Relaxed structures from a DFT study of the 180° domain wall on (11-20) in wurtzite GaP

They can include metastable forms and reference structures, such as a clean host or a free molecule. Learned potentials proposed many of the starting structures, and made any amorphous part.

The unit cell (GaP), relaxed in r2SCAN+rVV10:
{"group": "P6_3mc", "cell": {"a": 3.716, "c": 6.395}, "sites": [["Ga", "2b", "1/3", "2/3", 0.0663], ["P", "2b", "1/3", "2/3", 0.4337]]}

The unit cell (GaP), relaxed in LDA:
{"group": "P6_3mc", "cell": {"a": 3.685, "c": 6.344}, "sites": [["Ga", "2b", "1/3", "2/3", 0.0664], ["P", "2b", "1/3", "2/3", 0.4336]]}

The unit cell (GaP), relaxed in HSE06:
{"group": "P6_3mc", "cell": {"a": 3.739, "c": 6.421}, "sites": [["Ga", "2b", "1/3", "2/3", 0.066], ["P", "2b", "1/3", "2/3", 0.434]]}

The unit cell (GaP), relaxed in r2SCAN:
{"group": "P6_3mc", "cell": {"a": 3.727, "c": 6.409}, "sites": [["Ga", "2b", "1/3", "2/3", 0.0661], ["P", "2b", "1/3", "2/3", 0.4339]]}

The unit cell (GaP), relaxed in PBEsol:
{"group": "P6_3mc", "cell": {"a": 3.718, "c": 6.396}, "sites": [["Ga", "2b", "1/3", "2/3", 0.0663], ["P", "2b", "1/3", "2/3", 0.4337]]}
